Relaxed surfaces of SiO8WCr (C2221)

Miller indices refer to the conventional cell with roughly a = 7.2 Å, b = 19.0 Å, c = 5.0 Å. A slab's termination, or an adsorbate's site, needn't be the most stable one. Unless it was free, the lattice is the bulk crystal's, which may come from another functional.

A (010) slab (4 Cr, 32 O, 4 Si and 4 W atoms), relaxed in r2SCAN+rVV10:
44
Lattice="4.9851 0 0 0 7.1998 0 0 0 33.4739" pbc="T T F"
O 0.743 1.171 7.367
O 1.75 6.028 7.367
Cr 1.246 0 8.264
O 2.532 0.551 9.307
O 4.945 6.649 9.307
W 3.739 0 10.657
O 4.512 1.731 10.79
O 2.966 5.469 10.79
O 1.246 3.6 11.525
O 2.492 0.53 12.007
Si 0 2.701 12.01
Si 2.492 4.499 12.01
O 0.001 6.67 12.007
O 3.739 3.6 12.494
O 0.475 1.733 13.23
O 2.017 5.467 13.23
W 1.246 0 13.357
O 2.46 0.54 14.703
O 0.033 6.66 14.703
Cr 3.739 0 15.752
O 4.24 1.172 16.654
O 3.238 6.028 16.654
O 1.747 2.428 16.82
O 0.745 4.772 16.82
Cr 1.246 3.6 17.722
O 4.952 3.06 18.77
O 2.525 4.14 18.77
W 3.739 3.6 20.117
O 2.968 1.867 20.244
O 4.51 5.333 20.244
O 1.246 0 20.98
Si 2.493 0.899 21.464
O 4.984 3.07 21.467
O 2.493 4.13 21.467
Si 0 6.301 21.464
O 3.739 0 21.949
O 2.019 1.869 22.684
O 0.473 5.331 22.684
W 1.246 3.6 22.817
O 0.04 3.049 24.167
O 2.453 4.15 24.167
Cr 3.739 3.6 25.21
O 3.236 2.428 26.107
O 4.242 4.771 26.107

A (010) slab (6 Cr, 48 O, 6 Si and 6 W atoms), relaxed in r2SCAN+rVV10 with the first 28 atoms held:
66
Lattice="4.9851 0 0 0 7.1998 0 0 0 42.9156" pbc="T T F"
Cr 3.739 0 15.761
O 4.239 1.172 16.662
O 3.239 6.028 16.662
O 1.746 2.428 16.812
O 0.746 4.772 16.812
Cr 1.246 3.6 17.713
O 4.953 3.06 18.762
O 2.525 4.139 18.762
W 3.739 3.6 20.109
O 2.968 1.867 20.238
O 4.509 5.333 20.238
O 1.246 0 20.971
Si 2.493 0.898 21.458
O 0 3.069 21.458
O 2.493 4.131 21.458
Si 0 6.302 21.458
O 3.739 0 21.945
O 2.017 1.867 22.677
O 0.476 5.333 22.677
W 1.246 3.6 22.807
O 0.033 3.06 24.153
O 2.46 4.139 24.153
Cr 3.739 3.6 25.202
O 3.239 2.428 26.104
O 4.239 4.772 26.104
O 0.746 1.172 26.253
O 1.746 6.028 26.253
Cr 1.246 0 27.155
O 0.745 1.172 7.375
O 1.748 6.028 7.375
Cr 1.246 0 8.272
O 2.533 0.55 9.315
O 4.945 6.65 9.315
W 3.739 0 10.665
O 4.512 1.731 10.799
O 2.966 5.469 10.799
O 1.246 3.6 11.532
O 2.491 0.53 12.015
Si 0.001 2.701 12.018
Si 2.492 4.499 12.018
O 0.001 6.669 12.015
O 3.739 3.6 12.502
O 0.475 1.733 13.238
O 2.017 5.466 13.238
W 1.246 0 13.365
O 2.46 0.539 14.711
O 0.033 6.66 14.711
O 2.525 0.539 28.204
O 4.953 6.66 28.204
W 3.739 0 29.551
O 4.51 1.733 29.677
O 2.968 5.466 29.677
O 1.246 3.6 30.413
O 2.494 0.53 30.901
Si 4.985 2.701 30.897
Si 2.493 4.499 30.897
O 4.984 6.669 30.901
O 3.739 3.6 31.383
O 0.473 1.731 32.117
O 2.02 5.469 32.117
W 1.246 0 32.25
O 2.453 0.55 33.6
O 0.04 6.65 33.6
Cr 3.739 0 34.643
O 4.24 1.172 35.541
O 3.237 6.028 35.541
